Relaxed point defects in Ta11V4 (P42/mnm)

Each is one defect in a periodic cell, named by the atoms that it adds and removes. Nearby atoms may have rearranged, and its site needn't be the most stable one. Unless it was free, the lattice is the bulk crystal's, which may come from another functional.

One interstitial H atom (HTa44V16), relaxed in r2SCAN with the lattice free:
61
Lattice="-0.0011 -0.0001 10.4425 9.9108 -0.0012 5.2202 -0.0017 9.9075 5.2212" pbc="T T T"
Ta 1.806 1.875 3.905
H 3.212 0.58 4.171
V 7.39 0.675 5.214
Ta 3.906 3.911 5.207
Ta 1.263 4.627 5.213
V 0.668 7.376 5.215
Ta 4.661 1.279 5.251
Ta 1.837 1.843 6.533
Ta 6.805 3.118 6.518
Ta 3.116 6.792 6.513
Ta 6.226 0.332 7.82
Ta 8.868 1.052 7.823
V 4.293 2.423 7.824
Ta 9.579 3.696 7.822
V 2.424 4.282 7.825
Ta 4.958 4.954 7.824
V 7.488 5.628 7.825
Ta 0.33 6.219 7.822
V 5.623 7.487 7.823
Ta 1.037 8.854 7.819
Ta 3.698 9.546 7.779
Ta 1.844 1.845 9.129
Ta 6.801 3.116 9.133
Ta 3.118 6.789 9.135
Ta 8.067 8.07 9.127
Ta 0.004 0.002 10.434
Ta 9.905 -0.002 10.433
V 7.378 0.669 10.433
Ta 4.63 1.264 10.433
V 9.238 2.533 10.434
Ta 3.91 3.906 10.435
Ta 1.269 4.629 10.438
Ta 8.645 5.284 10.436
Ta 6.007 6.003 10.435
V 0.669 7.376 10.435
Ta 5.295 8.635 10.443
V 2.514 9.208 10.464
Ta 1.855 1.839 11.74
Ta 6.794 3.115 11.737
Ta 3.116 6.794 11.739
Ta 8.071 8.069 11.742
Ta 6.222 0.339 13.05
Ta 8.864 1.049 13.044
V 4.3 2.438 13.028
Ta 9.583 3.689 13.047
V 2.421 4.287 13.05
Ta 4.959 4.956 13.045
V 7.491 5.626 13.048
Ta 0.325 6.224 13.048
V 5.629 7.486 13.045
Ta 1.046 8.861 13.043
Ta 3.689 9.582 13.047
Ta 8.07 8.066 14.347
Ta 6.805 3.116 14.355
Ta 3.111 6.794 14.352
V 2.533 9.235 15.647
V 9.248 2.536 15.655
Ta 8.647 5.284 15.656
Ta 6.004 6.002 15.66
Ta 5.283 8.64 15.652
Ta 8.065 8.068 16.964

One interstitial N atom (NTa66V24), relaxed in r2SCAN with the lattice free:
91
Lattice="9.8908 0.0183 -0.0307 0.0183 9.9063 -0.057 -0.0488 -0.0907 15.7197" pbc="T T T"
Ta 8.653 5.36 -0.052
Ta 3.922 3.965 -0.011
Ta 1.289 4.664 -0.028
Ta 6.008 6.065 -0.011
V 2.564 9.281 -0.048
Ta 6.806 3.253 1.223
Ta 8.091 8.134 1.214
Ta 1.869 1.855 1.284
Ta 3.134 6.843 1.275
Ta 6.265 0.525 2.312
Ta 8.902 1.115 2.512
Ta 9.573 3.732 2.541
Ta 1.066 8.877 2.525
V 4.305 2.47 2.575
V 2.422 4.286 2.603
Ta 4.943 5 2.603
V 7.461 5.697 2.587
Ta 0.324 6.24 2.564
V 5.598 7.571 2.596
Ta 3.72 9.611 2.566
Ta 7.957 8.109 3.848
Ta 1.849 1.795 3.895
Ta 6.787 3.131 3.862
Ta 3.067 6.76 3.907
N 5.997 9.284 3.861
V 7.266 0.611 5.145
Ta 9.838 9.883 5.103
Ta 4.576 1.176 5.194
V 9.197 2.495 5.154
Ta 3.877 3.835 5.217
Ta 1.231 4.561 5.214
Ta 8.598 5.241 5.196
V 0.611 7.325 5.187
V 2.472 9.145 5.176
Ta 5.966 5.881 5.261
Ta 5.127 8.442 5.44
Ta 1.811 1.761 6.512
Ta 6.742 3.019 6.487
Ta 3.008 6.673 6.534
Ta 8.017 7.987 6.493
Ta 6.157 0.24 7.826
Ta 8.79 0.987 7.772
V 4.237 2.336 7.8
Ta 9.52 3.619 7.79
V 2.374 4.195 7.833
Ta 4.905 4.862 7.849
V 7.438 5.534 7.825
Ta 0.285 6.138 7.816
Ta 0.99 8.779 7.764
Ta 3.628 9.497 7.834
V 5.59 7.39 7.924
Ta 1.793 1.77 9.133
Ta 6.745 3.034 9.119
Ta 3.068 6.719 9.144
Ta 8.028 7.999 9.098
V 7.315 0.614 10.423
V 9.182 2.477 10.407
Ta 8.596 5.226 10.431
V 0.639 7.302 10.42
V 2.496 9.171 10.408
Ta 9.864 9.854 10.353
Ta 4.568 1.206 10.462
Ta 3.863 3.837 10.464
Ta 1.229 4.551 10.456
Ta 5.956 5.93 10.469
Ta 5.242 8.578 10.454
Ta 6.745 3.067 11.733
Ta 3.079 6.728 11.747
Ta 8.036 8.017 11.712
Ta 1.795 1.774 11.76
Ta 6.169 0.284 13.023
Ta 8.816 1.007 13.006
Ta 9.535 3.648 13.02
V 7.45 5.582 13.049
Ta 1.025 8.795 13.011
Ta 3.652 9.519 13.009
V 4.236 2.371 13.064
V 2.386 4.229 13.075
Ta 4.915 4.905 13.081
Ta 0.305 6.16 13.052
V 5.585 7.435 13.051
Ta 6.763 3.078 14.345
Ta 8.026 8.024 14.315
Ta 1.806 1.791 14.372
Ta 3.083 6.747 14.376
V 7.353 0.65 15.559
Ta 4.581 1.24 15.64
V 9.215 2.51 15.637
Ta 5.263 8.611 15.636
Ta -0.024 -0.052 15.669
V 0.641 7.322 15.669

One interstitial B atom (BTa66V24), relaxed in r2SCAN with the lattice free:
91
Lattice="9.8941 0.0216 -0.0324 0.0216 9.9119 -0.0582 -0.0516 -0.0927 15.7299" pbc="T T T"
V 2.568 9.286 -0.054
Ta 3.925 3.968 -0.026
Ta 6.015 6.068 -0.033
V 0.693 7.419 -0.045
Ta 6.813 3.287 1.212
Ta 8.083 8.139 1.214
Ta 1.877 1.86 1.286
Ta 3.136 6.848 1.271
Ta 6.309 0.566 2.207
Ta 9.593 3.729 2.541
Ta 1.079 8.872 2.543
Ta 8.933 1.114 2.552
V 4.317 2.468 2.577
V 2.426 4.283 2.596
Ta 4.941 5.002 2.586
V 7.477 5.696 2.581
Ta 0.331 6.239 2.567
V 5.622 7.559 2.558
Ta 3.774 9.595 2.589
Ta 1.869 1.784 3.902
Ta 6.793 3.141 3.858
Ta 3.06 6.759 3.908
Ta 7.961 8.111 3.851
B 5.892 9.351 3.858
Ta 9.855 9.887 5.122
V 7.293 0.611 5.191
Ta 4.615 1.149 5.187
V 9.209 2.5 5.166
Ta 3.887 3.831 5.201
Ta 1.236 4.557 5.208
Ta 8.607 5.243 5.195
Ta 5.983 5.866 5.225
V 0.605 7.325 5.194
V 2.473 9.145 5.177
Ta 5.093 8.39 5.536
Ta 1.808 1.758 6.52
Ta 6.748 3.028 6.489
Ta 2.978 6.662 6.545
Ta 8.004 8.01 6.493
Ta 8.794 0.992 7.795
V 4.237 2.341 7.81
Ta 9.525 3.624 7.8
V 2.375 4.191 7.832
Ta 4.905 4.872 7.833
V 7.442 5.546 7.821
Ta 0.277 6.14 7.825
Ta 0.987 8.782 7.786
Ta 6.153 0.251 7.861
V 5.585 7.401 7.949
Ta 3.623 9.513 7.863
Ta 1.79 1.771 9.143
Ta 6.738 3.049 9.123
Ta 8.032 8.007 9.104
Ta 3.063 6.72 9.153
V 7.316 0.619 10.439
V 9.182 2.484 10.416
Ta 8.598 5.232 10.431
V 0.635 7.306 10.434
V 2.495 9.177 10.427
Ta 9.866 9.864 10.37
Ta 4.565 1.21 10.465
Ta 3.863 3.844 10.454
Ta 1.227 4.554 10.459
Ta 5.958 5.933 10.462
Ta 5.243 8.585 10.463
Ta 6.744 3.073 11.735
Ta 8.038 8.021 11.719
Ta 1.79 1.779 11.77
Ta 3.076 6.732 11.753
Ta 6.169 0.284 13.023
Ta 8.819 1.01 13.026
Ta 9.536 3.654 13.031
V 7.451 5.587 13.049
V 5.587 7.438 13.047
Ta 1.021 8.8 13.037
Ta 3.651 9.527 13.018
V 4.231 2.375 13.059
V 2.383 4.233 13.077
Ta 4.912 4.909 13.076
Ta 0.305 6.163 13.064
Ta 6.763 3.086 14.345
Ta 8.035 8.03 14.322
Ta 1.798 1.787 14.383
Ta 3.081 6.753 14.381
V 7.351 0.658 15.54
Ta 4.574 1.24 15.622
V 9.218 2.513 15.65
Ta 5.261 8.614 15.615
Ta -0.027 -0.054 15.7
Ta 1.241 4.574 15.695
Ta 8.611 5.275 15.664

One interstitial F atom (FTa66V24), relaxed in r2SCAN with the lattice free:
91
Lattice="9.9102 -0.0113 -0.0341 -0.0113 9.9243 -0.0153 -0.0551 -0.025 15.6969" pbc="T T T"
Ta 0.01 0.007 0.019
V 7.404 0.671 -0.015
V 9.265 2.547 -0.031
V 0.689 7.395 -0.012
Ta 3.094 6.767 1.247
Ta 1.956 1.63 1.291
Ta 6.809 3.096 1.261
F 0.859 3.423 1.266
Ta 8.054 8.063 1.258
V 4.261 2.409 2.544
Ta 4.911 4.927 2.521
V 7.436 5.605 2.541
V 5.596 7.462 2.547
Ta 6.204 0.311 2.598
V 2.365 4.269 2.571
Ta 0.254 6.246 2.648
Ta 1.016 8.855 2.623
Ta 3.683 9.532 2.594
Ta 8.813 0.998 2.652
Ta 9.395 3.694 2.819
Ta 1.81 1.757 3.921
Ta 6.711 3.097 3.903
Ta 3.073 6.747 3.878
Ta 8.027 8.051 3.876
Ta 3.86 3.878 5.139
Ta 5.942 5.978 5.138
V 7.328 0.63 5.224
Ta 4.579 1.229 5.183
Ta 1.218 4.601 5.198
Ta 8.583 5.266 5.201
V 0.625 7.364 5.227
Ta 5.237 8.619 5.173
V 2.491 9.214 5.21
Ta 9.859 9.881 5.212
V 9.186 2.492 5.265
Ta 1.809 1.82 6.528
Ta 6.752 3.077 6.505
Ta 3.067 6.777 6.487
Ta 8.021 8.049 6.499
Ta 6.187 0.294 7.828
Ta 8.827 1.016 7.847
V 4.244 2.396 7.789
Ta 9.542 3.663 7.827
V 2.38 4.266 7.789
Ta 4.912 4.933 7.766
V 7.447 5.606 7.784
Ta 0.285 6.213 7.84
V 5.582 7.469 7.781
Ta 1.005 8.854 7.847
Ta 3.646 9.567 7.814
Ta 1.804 1.816 9.128
Ta 6.755 3.093 9.112
Ta 3.08 6.782 9.104
Ta 8.034 8.052 9.102
V 7.348 0.647 10.44
Ta 4.599 1.241 10.41
V 9.208 2.511 10.434
Ta 3.878 3.885 10.376
Ta 1.236 4.615 10.402
Ta 8.611 5.267 10.384
Ta 5.968 5.989 10.376
V 0.637 7.371 10.44
Ta 5.249 8.632 10.394
V 2.498 9.228 10.43
Ta -0.028 -0.017 10.477
Ta 1.821 1.813 11.739
Ta 6.783 3.087 11.717
Ta 3.087 6.783 11.7
Ta 8.033 8.058 11.717
V 4.279 2.398 13.017
Ta 9.563 3.666 13.032
V 2.407 4.254 12.963
Ta 4.943 4.935 12.98
V 7.459 5.618 12.997
Ta 0.305 6.227 13.023
V 5.6 7.48 13
Ta 3.664 9.568 13.029
Ta 6.205 0.308 13.054
Ta 8.842 1.024 13.078
Ta 1.019 8.868 13.073
Ta 1.863 1.772 14.333
Ta 6.792 3.096 14.339
Ta 3.108 6.792 14.313
Ta 8.036 8.057 14.328
Ta 1.29 4.754 15.418
Ta 4.615 1.228 15.641
Ta 3.907 3.883 15.553
Ta 8.592 5.311 15.582
Ta 5.957 5.981 15.596
Ta 5.244 8.615 15.632
V 2.497 9.172 15.651

One interstitial O atom (OTa66V24), relaxed in r2SCAN with the lattice free:
91
Lattice="9.9177 0.0102 -0.0178 0.0102 9.9009 0.0366 -0.0291 0.0591 15.7017" pbc="T T T"
V 7.397 0.638 0.017
V 9.253 2.486 0.025
V 0.687 7.27 0.079
V 2.536 9.187 0.063
Ta 0.025 9.844 0.102
Ta 1.837 1.857 1.308
Ta 6.791 3.094 1.294
O 1.494 5.798 1.332
Ta 3.24 6.845 1.314
Ta 8.099 8.042 1.345
Ta 6.209 0.346 2.625
V 4.255 2.447 2.57
V 2.359 4.339 2.554
Ta 4.934 4.955 2.573
V 7.474 5.646 2.591
V 5.66 7.503 2.631
Ta 8.845 1.063 2.664
Ta 9.507 3.701 2.68
Ta 3.681 9.615 2.666
Ta 0.22 6.296 2.835
Ta 1.033 8.915 2.781
Ta 1.807 1.899 3.926
Ta 6.773 3.142 3.919
Ta 3.167 6.868 3.972
Ta 8.055 8.122 3.971
Ta 4.595 1.307 5.203
Ta 3.881 3.943 5.175
Ta 1.246 4.67 5.221
Ta 5.979 6.031 5.198
Ta 5.28 8.678 5.25
Ta 9.893 0.058 5.283
V 7.349 0.708 5.251
V 9.212 2.573 5.255
Ta 8.619 5.321 5.25
V 2.524 9.285 5.296
V 0.677 7.417 5.353
Ta 1.825 1.889 6.55
Ta 6.776 3.141 6.532
Ta 3.11 6.827 6.563
Ta 8.061 8.094 6.584
V 4.263 2.446 7.824
V 2.399 4.306 7.829
Ta 4.939 4.977 7.814
V 7.474 5.65 7.838
Ta 6.203 0.359 7.86
Ta 8.843 1.078 7.889
Ta 9.565 3.717 7.871
Ta 0.309 6.241 7.908
V 5.619 7.512 7.851
Ta 1.038 8.882 7.944
Ta 3.68 9.602 7.898
Ta 6.78 3.14 9.149
Ta 1.818 1.854 9.16
Ta 3.109 6.808 9.174
Ta 8.064 8.093 9.185
Ta 4.616 1.284 10.437
Ta 3.896 3.922 10.409
Ta 1.249 4.635 10.439
Ta 8.632 5.301 10.443
Ta 5.994 6.019 10.428
V 7.364 0.689 10.477
V 9.227 2.555 10.477
V 0.658 7.382 10.521
Ta 5.279 8.657 10.472
V 2.527 9.246 10.52
Ta -0.008 9.913 10.555
Ta 1.834 1.853 11.772
Ta 6.791 3.124 11.754
Ta 3.1 6.811 11.773
Ta 8.07 8.078 11.808
V 4.281 2.421 13.042
V 2.425 4.282 12.996
Ta 4.954 4.962 13.027
Ta 6.216 0.343 13.087
Ta 8.856 1.05 13.134
Ta 9.568 3.688 13.067
V 7.484 5.637 13.058
Ta 0.327 6.217 13.122
V 5.633 7.502 13.078
Ta 3.69 9.576 13.129
Ta 1.043 8.857 13.183
Ta 1.818 1.804 14.373
Ta 6.78 3.128 14.377
Ta 3.17 6.82 14.377
Ta 8.094 8.077 14.418
Ta 1.237 4.529 15.504
Ta 3.912 3.9 15.592
Ta 8.584 5.256 15.629
Ta 4.595 1.292 15.67
Ta 5.981 6.022 15.652
Ta 5.297 8.681 15.695

One interstitial He atom (HeTa66V24), relaxed in r2SCAN with the lattice free:
91
Lattice="9.9136 -0.0004 -0.0004 -0.0004 9.9161 -0.0024 -0.0008 -0.004 15.6666" pbc="T T T"
He 3.109 0.418 1.03
Ta 1.749 1.955 1.291
Ta 6.819 3.112 1.287
Ta 3.128 6.774 1.282
Ta 8.069 8.066 1.293
Ta 6.218 0.327 2.593
Ta 8.867 1.036 2.604
V 4.307 2.424 2.613
Ta 9.578 3.69 2.6
V 2.433 4.286 2.591
Ta 4.967 4.942 2.597
V 7.496 5.619 2.594
Ta 0.335 6.213 2.607
V 5.631 7.468 2.596
Ta 1.027 8.833 2.618
Ta 3.72 9.481 2.746
Ta 1.867 1.814 3.898
Ta 6.799 3.099 3.909
Ta 3.125 6.775 3.916
Ta 8.076 8.064 3.901
V 7.39 0.649 5.205
Ta 4.639 1.245 5.223
V 9.258 2.515 5.209
Ta 3.92 3.891 5.205
Ta 1.275 4.607 5.21
Ta 8.656 5.269 5.208
Ta 6.016 5.985 5.204
V 0.674 7.363 5.211
Ta 5.296 8.623 5.223
V 2.542 9.222 5.24
Ta 0.01 9.901 5.213
Ta 1.854 1.826 6.518
Ta 6.817 3.097 6.511
Ta 3.12 6.779 6.52
Ta 8.086 8.053 6.517
Ta 6.238 0.308 7.825
Ta 8.878 1.03 7.821
V 4.299 2.403 7.82
Ta 9.594 3.673 7.817
V 2.433 4.264 7.816
Ta 4.968 4.936 7.815
V 7.502 5.611 7.816
Ta 0.337 6.205 7.818
V 5.641 7.472 7.823
Ta 1.057 8.848 7.825
Ta 3.702 9.567 7.831
Ta 1.853 1.821 9.121
Ta 6.809 3.094 9.124
Ta 3.129 6.778 9.127
Ta 8.082 8.057 9.12
V 7.39 0.651 10.43
Ta 4.639 1.247 10.42
V 9.253 2.514 10.426
Ta 3.918 3.89 10.425
Ta 1.276 4.608 10.423
Ta 8.659 5.269 10.424
Ta 6.016 5.987 10.425
V 0.683 7.362 10.429
Ta 5.299 8.631 10.421
V 2.548 9.222 10.43
Ta 0.011 9.896 10.428
Ta 1.85 1.825 11.733
Ta 6.813 3.102 11.723
Ta 3.124 6.775 11.727
Ta 8.084 8.055 11.733
Ta 6.241 0.318 13.038
Ta 8.882 1.033 13.044
V 4.304 2.407 13.027
Ta 9.598 3.674 13.031
V 2.433 4.266 13.036
Ta 4.971 4.939 13.033
V 7.504 5.614 13.032
Ta 0.336 6.204 13.029
V 5.645 7.474 13.032
Ta 1.053 8.843 13.036
Ta 3.701 9.568 13.022
Ta 1.854 1.833 14.329
Ta 6.816 3.105 14.34
Ta 3.133 6.767 14.339
Ta 8.078 8.059 14.341
Ta 4.732 1.287 15.557
Ta 1.27 4.623 15.649
Ta 8.651 5.276 15.648
Ta 6.014 5.988 15.641
V 0.674 7.358 15.648
Ta 5.314 8.624 15.628
V 2.503 9.138 15.554
V 7.402 0.665 15.657
V 9.244 2.529 15.656
Ta 3.915 3.892 15.656
Ta 0.005 9.897 15.657
